Relaxed structures: amorphous Zr50Bi29Hf12Te9 oxide

A learned potential made each cell by melting and quenching, and DFT then relaxed it at 0 K.

A cell of the glass, with its volume free (Bi10Hf4O63Te3Zr17), relaxed in r2SCAN+rVV10:
97
Lattice="11.4253 0 0 0 11.4253 0 0 0 11.4253" pbc="T T T"
O 3.89 1.487 0.201
O 1.571 3.217 0.152
Te 6.709 1.834 0.488
O 11.346 6.727 0.455
Zr 5.323 8.835 0.52
Hf 9.307 6.75 0.576
Zr 5.555 5.634 0.829
O 1.638 11.095 0.876
O 8.392 2.459 1.011
O 9.61 11.012 1.045
O 6.93 0.074 1.204
O 3.968 4.259 1.266
O 9.535 4.785 1.434
O 7.141 9.108 1.478
Zr 3.477 0.227 1.744
O 11.277 1.591 1.717
O 7.549 6.491 1.679
O 4.731 7.239 1.733
Te 1.031 3.04 1.953
O 6.389 4.125 1.976
Te 0.258 8.529 1.963
O 9.883 7.818 2.368
O 4.73 10.032 2.364
O 5.189 1.288 2.626
O 2.59 2.231 2.579
O 11.179 10.102 2.936
Hf 9.664 0.115 2.986
Zr 8.106 4.549 3.027
Zr 4.634 3.301 3.135
Zr 7.832 7.997 3.153
Zr 6.49 10.884 3.186
O 1.305 7.96 3.381
O 7.959 1.036 3.501
O 8.455 9.994 3.61
O 2.781 11.19 3.728
Bi 3.963 8.177 3.806
O 6.184 8.78 4.104
O 4.334 4.988 4.157
O 7.901 6.207 4.181
O 9.104 3.345 4.342
O 6.531 3.534 4.346
O 11.014 0.749 4.352
Bi 1.054 10.332 4.772
O 5.995 0.263 5.048
O 4.061 2.239 5.002
Zr 7.358 1.982 5.281
Bi 10.765 2.481 5.508
O 3.123 9.529 5.547
Hf 3.908 0.211 5.558
Bi 5.795 5.537 5.651
O 4.409 7.205 5.745
O 1.832 0.584 5.994
O 9.138 1.379 6.218
Bi 3.095 3.16 6.738
Bi 7.053 9.636 6.717
O 4.907 10.346 7.001
O 7.053 2.704 7.213
O 4.742 4.368 7.216
Bi 3.834 8.48 7.411
O 3.685 1.199 7.461
O 11.314 10.337 7.603
O 0.28 2.101 7.726
O 7.068 0.007 7.907
Zr 1.329 0.209 7.906
O 5.979 8.209 7.922
O 8.592 8.611 8.13
O 6.981 5.76 8.24
Bi 8.618 1.38 8.523
Zr 6.25 3.955 8.684
O 2.673 10.274 8.689
O 0.109 7.538 8.939
Bi 5.12 0.218 9.05
Zr 10.379 9.148 8.982
O 2.517 3.57 9.181
Zr 7.315 7.386 9.343
O 5.077 2.38 9.44
Zr 0.636 2.894 9.545
O 7.854 3.238 9.784
O 9.527 10.962 9.831
O 1.221 0.843 9.884
O 10.959 4.522 9.913
Bi 1.211 6.367 10.25
O 6.455 9.539 10.302
O 7.238 0.766 10.363
O 5.225 4.646 10.466
O 8.479 5.751 10.512
O 10.411 2.072 10.574
O 0.178 9.781 10.6
Zr 2.229 9.897 10.63
Hf 3.737 3.252 10.823
O 8.961 8.382 10.75
O 5.928 7.144 10.851
O 2.584 7.997 10.861
Zr 9.314 3.838 11.002
Zr 8.07 10.31 11.188
Zr 11.173 0.279 11.336
O 4.048 10.343 11.414

A cell of the glass, with its volume free (Bi10Hf4O65Te3Zr18), relaxed in r2SCAN+rVV10:
100
Lattice="11.1483 0 0 0 11.1483 0 0 0 11.1483" pbc="T T T"
O 10.284 2.287 0.148
O 1.917 7.005 0.079
Zr 3.309 3.687 0.279
O 2.529 10.851 0.378
O 4.542 2.233 0.57
O 10.343 7.355 0.622
O 5.554 10.896 0.774
Zr 6.408 8.93 0.879
O 8.368 9.919 0.87
Hf 1.062 1.198 1.02
O 7.704 7.278 0.989
Zr 6.375 1.759 1.132
Bi 1.257 8.669 1.296
O 10.626 11.132 1.345
Bi 6.301 5.387 1.522
O 10.832 5.002 1.615
O 8.358 1.523 1.728
O 8.36 4.695 1.713
Zr 9.688 3.111 1.951
O 3.09 4.418 2.065
Zr 3.926 10.702 2.077
O 3.256 8.772 2.167
Zr 9.332 6.444 2.263
O 0.441 2.596 2.509
O 2.275 0.659 2.693
O 6.247 3.482 2.677
O 5.921 9.231 2.775
O 5.193 1.065 2.947
Bi 9.201 10.564 2.859
O 1.336 7.348 3.143
Bi 1.252 4.775 3.226
O 9.303 8.358 3.165
O 7.452 6.12 3.559
O 0.093 9.958 3.616
O 9.199 3.085 3.988
Te 4.787 2.553 4.074
O 10.242 6.137 4.062
Zr 3.119 7.994 4.165
O 4.989 7.202 4.328
O 3.583 10.12 4.297
Bi 6.98 8.139 4.409
Zr 7.464 4.247 4.584
Zr 10.91 8.021 4.568
Bi 1.593 -0.001 4.685
O 6.473 2.341 4.915
O 0.827 3.906 5.345
O 2.836 6.089 5.343
O 1.531 8.932 5.324
O 3.841 1.397 5.413
O 5.705 4.701 5.444
O 6.54 10.716 5.493
Bi 10.193 2.871 5.95
O 9.259 0.229 6.023
O 9.689 8.625 6.083
Hf 4.739 6.225 6.207
Zr 4.582 10.345 6.208
O 8.584 4.288 6.265
O 3.76 8.335 6.281
O 0.464 6.893 6.449
Te 7.408 0.91 6.535
O 6.636 7.184 6.467
Zr 1.662 5.057 6.865
O 3.333 3.952 7.225
O 2.896 10.849 7.159
Bi 9.568 6.603 7.259
Zr 1.882 8.391 7.345
O 5.416 1.035 7.417
Zr 3.394 1.943 7.444
Zr 9.643 10.092 7.64
O 5.387 9.449 7.877
O 0.537 9.896 7.87
O 1.444 1.693 8.024
O 0.197 4.191 8.007
O 7.661 10.885 8.031
O 4.865 6.615 8.249
O 8.514 8.307 8.219
O 2.174 6.542 8.293
Hf 6.456 7.856 8.382
O 9.695 1.32 8.773
O 10.417 7.106 9.226
O 2.696 8.99 9.198
Hf 2.057 10.955 9.238
O 3.619 1.111 9.297
Zr 11.142 2.528 9.306
Te 7.547 4.281 9.385
Bi 5.761 11.109 9.394
O 7.496 6.186 9.457
O 9.349 4.198 9.796
O 9.748 9.926 9.784
Zr 3.556 7.05 9.886
O 7.044 9.028 10.016
O 0.506 0.565 10.231
O 3.979 5.163 10.378
Zr 8.948 8.206 10.373
O 7.335 1.238 10.491
Bi 0.238 5.747 10.576
Zr 9.265 0.499 10.82
O 1.573 2.866 10.892
O 6.694 3.878 11.046
O 4.957 7.908 11.003

A cell of the glass, with its volume free (Bi10Hf5O65Te3Zr17), relaxed in r2SCAN+rVV10:
100
Lattice="11.2589 0 0 0 11.2589 0 0 0 11.2589" pbc="T T T"
O 9.723 11.04 0.01
O 8.202 8.948 0.102
O 2.992 5.315 0.235
O 0.933 2.179 0.494
Bi 7.382 1.607 0.571
O 4.074 0.921 0.68
Zr 6.689 7.33 0.655
Te 9.976 9.347 0.745
Hf 5.018 10.109 0.826
O 4.162 8.069 0.854
Hf 10.34 6.01 1.059
Te 10.464 2.933 1.222
Zr 2.055 0.629 1.282
O 8.444 6.751 1.369
O 0.832 10.119 1.536
O 9.041 4.277 1.619
Hf 2.204 8.433 1.597
O 0.84 6.866 1.66
O 6.281 8.896 2.017
O 6.122 0.201 2.144
O 3.38 10.219 2.133
Bi 3.857 5.029 2.261
O 5.781 6.287 2.416
O 0.227 3.787 2.511
O 9.56 9.849 2.563
O 2.967 2.049 2.74
O 3.086 6.967 2.937
O 0.719 0.926 3.011
Hf 4.709 1.075 3.16
O 10.211 6.307 3.224
Bi 8.139 5.597 3.316
Bi 5.27 7.979 3.619
O 1.144 8.688 3.64
Hf 11.239 10.414 3.562
O 5.781 2.625 3.709
O 2.211 4.701 3.787
Zr 0.982 6.445 3.825
Zr 1.42 2.806 3.93
O 7.207 7.509 4.48
O 9.876 0.311 4.674
Bi 7.927 10.641 4.66
O 4.696 11.121 4.725
O 8.187 3.935 5.028
O 10.941 2.91 5.074
O 1.82 1.553 5.521
O 5.348 4.937 5.545
O 0.096 5.484 5.463
Zr 6.393 3.121 5.567
O 1.975 7.155 5.57
Bi 2.463 9.226 5.649
O 9.122 9.108 5.686
O 0.494 10.219 5.811
O 7.179 1.139 5.984
Zr 11.006 1.272 6.241
Zr 9.821 4.359 6.195
O 4.681 2.153 6.368
Zr 7.61 7.789 6.437
O 6.587 9.756 6.481
Zr 5.282 0.123 6.668
O 8.711 6.107 6.739
O 2.392 4.209 6.897
Te 4.433 5.894 6.861
Zr 2.808 2.275 7.233
O 9.686 2.591 7.214
Zr 1.22 6.013 7.175
O 5.793 7.168 7.153
Zr 10.399 9.386 7.303
O 9.561 0.079 7.587
O 11.184 7.576 7.644
O 7.011 3.354 7.697
O 2.664 8.683 7.702
O 3.593 0.217 7.892
O 0.942 1.604 7.914
Zr 8.074 1.611 8.008
O 10.847 4.964 8.011
O 8.735 8.334 8.264
O 4.855 4.993 8.44
O 6.163 0.715 8.474
Zr 9.639 6.441 8.792
O 0.276 10.138 8.884
O 2.089 5.941 9.024
O 3.411 2.602 9.245
Zr 2.309 9.795 9.336
Zr 6.466 4.352 9.52
Bi 7.413 9.855 9.535
O 8.125 5.365 9.56
Bi 11.139 0.873 9.717
Zr 4.556 1.041 9.861
O 8.459 1.847 9.93
Bi 1.809 4.103 10.113
Bi 3.861 6.961 10.203
O 4.128 10.267 10.188
O 6.002 8.53 10.369
O 1.845 0.244 10.475
O 5.929 2.703 10.646
O 10.333 6.939 10.567
O 2.017 8.454 10.786
O 5.755 5.783 10.916
O 6.377 11.25 10.919
O 10.913 4.324 11.214

A cell of the glass, with its volume free (Bi10Hf4O63Te3Zr17), relaxed in r2SCAN+rVV10:
97
Lattice="11.1214 0 0 0 11.1214 0 0 0 11.1214" pbc="T T T"
Zr 6.624 5.274 0.015
Bi 5.965 8.752 0.103
O 0.281 6.776 0.182
Zr 8.637 2.734 0.383
O 4.688 4.554 0.384
Bi 1.068 8.848 0.426
O 8.72 4.994 0.544
Zr 9.223 10.495 0.653
O 4.87 10.398 0.907
O 7.84 0.978 1.04
Zr 0.995 1.53 1.248
Zr 9.837 6.434 1.322
O 3.022 0.933 1.432
Zr 4.053 2.889 1.399
O 4.106 7.286 1.401
O 9.356 8.473 1.437
O 10.42 2.849 1.504
O 2.069 3.435 1.462
O 0.024 10.82 1.659
O 6.466 5.883 1.993
O 7.656 3.243 2.117
O 6.585 8.613 2.169
O 5.358 1.743 2.504
O 10.965 5.299 2.629
O 8.773 10.598 2.82
Hf 4.334 11.02 2.808
Bi 2.238 5.272 2.889
Zr 7.441 1.295 3.028
O 8.728 6.683 3.244
Zr 5.359 7.33 3.241
O 0.697 1.6 3.31
O 4.088 3.878 3.282
Hf 8.26 8.678 3.35
O 1.237 7.385 3.505
Zr 10.644 3.349 3.568
Zr 7.439 4.724 3.552
O 4.088 9.149 3.591
O 6.167 11 3.842
Zr 10.793 10.997 3.752
O 9.243 1.647 4.032
O 3.481 1.019 4.241
O 1.419 10.121 4.337
O 6.792 2.84 4.508
O 1.282 4.25 4.483
O 9.158 4.426 4.451
O 3.679 6.738 4.509
O 9.943 8.875 4.528
O 6.062 5.783 4.607
Zr 4.807 2.501 4.683
Bi 10.678 6.649 4.663
O 6.651 8.416 4.66
Hf 2.428 8.481 4.76
O 10.818 2.828 5.665
Zr 5.972 10.111 5.747
O 10.571 0.26 5.755
Zr 4.597 5.739 6.09
O 5.132 0.882 6.233
O 4.341 3.777 6.221
O 1.046 7.945 6.164
Bi 9.015 1.595 6.329
O 7.801 10.776 6.257
O 3.799 9.373 6.414
Bi 2.963 0.316 6.609
Te 1.14 3.511 6.6
O 0.526 5.261 6.787
Bi 10.609 9.527 6.819
O 3.193 6.757 7.332
O 5.746 6.715 7.366
O 6.153 9.302 7.657
O 1.168 10.555 7.861
O 8.743 8.354 8.086
O 9.596 0.111 8.202
O 0.114 2.741 8.164
Te 8.349 6.529 8.247
Zr 4.505 8.106 8.215
Bi 1.169 6.801 8.254
Zr 7.723 10.351 8.474
O 3.673 0.965 8.59
Bi 5.378 2.402 8.748
O 6.854 0.96 8.764
O 9.995 5.928 8.876
O 1.967 4.937 9.169
Zr 0.251 0.461 9.361
O 4.498 9.63 9.604
O 7.492 6.718 9.926
Bi 0.313 3.969 9.979
O 4.892 6.551 9.954
O 2.609 7.803 10.029
O 7.136 3.54 10.259
O 10.634 9.737 10.322
O 1.291 2.082 10.372
Hf 3.726 0.145 10.509
O 7.724 9.892 10.486
O 1.791 10.795 10.605
O 9.899 1.182 10.714
O 4.71 1.928 10.747
Te 3.363 6.245 11.046

A cell of the glass, with its volume free (Bi10Hf4O63Te3Zr17), relaxed in r2SCAN+rVV10:
97
Lattice="11.0143 0 0 0 11.0143 0 0 0 11.0143" pbc="T T T"
Zr 0.575 3.913 0.016
O 3.277 7.202 0.098
O 9.064 0.05 0.19
O 6.694 9.436 0.186
Bi 0.975 10.73 0.311
O 2.458 3.483 0.584
Zr 7.154 0.336 0.686
O 6.472 6.766 0.666
O 10.757 2.038 0.923
Bi 8.084 4.376 1.126
O 0.73 7.889 1.141
O 5.101 0.596 1.306
O 2.747 9.614 1.269
O 10.241 4.667 1.468
O 8.862 7.955 1.479
Zr 3.645 2.205 1.705
Zr 2.753 7.706 2.067
O 8.094 2.438 2.247
O 4.879 8.642 2.249
O 1.922 5.732 2.398
O 4.524 6.166 2.504
Te 6.14 7.174 2.465
O 4.944 3.463 2.712
O 7.148 10.726 2.653
Hf 9.931 1.514 2.792
Zr 10.235 8.44 2.768
O 3.248 0.598 2.967
O 9.744 10.448 2.965
O 7.366 4.968 3.124
Zr 0.255 4.97 3.221
Hf 5.14 10.628 3.249
O 2.462 3.108 3.348
O 1.245 8.795 3.447
Zr 6.702 2.969 3.738
O 10.162 6.495 3.714
O 0.604 0.916 3.814
O 10.586 3.165 3.753
Zr 3.444 4.834 3.772
Hf 2.058 10.569 4.218
O 5.653 1.276 4.268
O 2.996 7.091 4.387
O 9.057 8.5 4.543
Zr 8.14 10.317 4.457
O 8.555 1.475 4.591
O 3.865 9.751 4.616
O 6.331 9.399 4.657
O 1.43 4.754 4.996
Zr 1.131 2.54 5.129
Zr 8.769 6.41 5.363
O 4.441 4.666 5.484
Te 1.452 7.483 5.465
O 2.335 0.909 5.694
O 6.851 3.473 5.652
O 9.21 4.563 5.95
O 6.838 6.501 5.869
Bi 4.915 8.279 5.857
O 1.644 9.3 6.027
Bi 4.351 2.043 6.331
O 10.665 2.234 6.428
Zr 8.678 2.551 6.391
O 8.248 10.452 6.51
O 2.342 3.114 6.947
Zr 5.866 5.023 6.926
O 2.292 6.837 7.052
O 9.573 7.123 7.057
O 6.313 1.426 7.252
O 5.076 9.664 7.421
Bi 1.35 4.864 7.539
Bi 1.641 0.028 7.846
Bi 9.748 9.137 7.8
Hf 6.72 10.562 7.883
O 4.852 3.463 8.085
O 3.496 1.055 8.323
O 8.554 1.687 8.303
O 7.458 4.171 8.253
O 5.194 6.331 8.29
O 7.864 9.084 8.747
Te 9.217 5.116 8.789
Zr 6.4 2.418 9.137
O 10.96 0.216 9.33
O 2.716 4.826 9.27
O 0.928 2.725 9.456
Zr 3.089 2.735 9.481
O 2.078 9.741 9.619
O 6.231 0.41 9.66
O 0.087 5.574 9.866
O 8.201 6.151 9.943
O 10.076 8.382 9.858
Zr 9.628 1.592 10.006
O 9.519 3.714 10.07
Bi 1.099 7.535 10.066
Bi 4.543 5.697 10.221
O 4.812 2.802 10.581
Zr 8.096 8.131 10.675
Bi 4.143 10.167 10.715
O 7.604 2.246 10.784
O 2.765 0.985 10.982

A cell of the glass, with its volume free (Bi10Hf4O65Te3Zr18), relaxed in r2SCAN+rVV10:
100
Lattice="11.3996 0 0 0 11.3996 0 0 0 11.3996" pbc="T T T"
O 6.783 0.934 0.046
O 10.201 1.871 0.121
O 0.667 8.086 0.133
O 4.637 5.977 0.312
O 0.673 10.789 0.292
Zr 4.804 0.212 0.445
O 5.853 9.871 0.362
O 8.21 3.572 0.594
Zr 5.633 7.788 0.609
Te 10.935 9.416 0.882
O 3.399 8.133 0.952
Zr 8.395 1.547 1.12
Bi 4.083 3.847 1.053
O 8.827 10.878 1.14
O 10.531 4.358 1.504
O 6.975 6.512 1.613
O 4.213 1.695 1.665
Zr 8.697 5.456 1.701
O 3.519 10.589 1.74
Bi 0.784 5.653 1.912
O 2.317 4.005 2.214
O 10.118 6.919 2.398
O 5.442 8.264 2.604
O 5.383 4.36 2.667
Hf 3.393 8.645 2.908
O 8.074 1.934 2.993
Hf 3.433 0.561 3.269
O 1.356 8.196 3.251
O 1.587 1.299 3.359
O 7.949 4.912 3.515
Zr 6.027 6.362 3.488
O 5.554 0.604 3.578
O 3.922 6.906 3.948
Bi 10.746 8.23 3.937
O 0.607 4.824 3.964
Zr 1.869 3.092 4.138
O 3.756 2.404 4.344
Bi 5.844 3.092 4.33
O 3.579 10.162 4.312
Bi 9.298 1.53 4.684
O 7.42 7.068 4.749
Te 5.927 10.75 4.945
O 5.465 5.123 5.178
O 10.396 6.623 5.262
O 7.593 0.404 5.446
Zr 8.654 5.359 5.428
O 8.494 3.259 5.646
O 0.547 2.735 5.764
O 2.615 4.368 5.881
Zr 3.799 6.21 5.876
Zr 0.61 5.263 5.955
O 1.793 6.888 6.074
O 0.869 11.035 6.1
O 4.988 0.329 6.271
Bi 2.1 9.213 6.571
O 4.317 8.039 6.699
Bi 8.202 8.116 6.692
O 10.282 4.713 6.809
O 6.734 9.808 6.808
O 9.732 1.289 7.027
Zr 0.47 1.167 7.116
O 9.42 10.087 7.082
O 7.977 5.726 7.249
Zr 7.833 0.066 7.624
Zr 9.302 3.205 7.714
O 4.187 5.423 7.742
O 2.328 1.729 7.928
Zr 3.073 3.712 7.963
O 1.283 4.98 8.093
Hf 5.273 9.052 8.148
O 3.405 10.13 8.111
O 7.543 2.064 8.179
O 4.835 2.626 8.217
Zr 4.193 0.641 8.255
O 6.787 7.753 8.307
O 0.791 8.769 8.307
O 9.446 7.727 8.606
Zr 10.399 9.586 8.733
O 5.923 10.998 8.841
O 0.095 0.058 8.955
O 10.824 2.846 9.099
O 8.56 4.197 9.358
Te 0.611 6.235 9.358
Hf 8.025 6.425 9.415
O 8.612 10.877 9.376
O 6.264 5.342 9.626
Bi 6.487 3.141 9.717
Zr 4.31 5.99 9.71
O 2.325 6.905 9.793
O 3.316 4.226 9.89
O 4.63 8.106 9.888
O 3.711 0.588 10.265
Bi 0.658 1.297 10.542
Bi 2.512 8.993 10.622
O 0.509 4.968 10.755
O 7.379 8.036 10.818
O 9.839 9.232 10.792
Zr 10.028 3.908 10.855
Zr 7.766 10.088 11.017
O 9.195 5.905 11.063
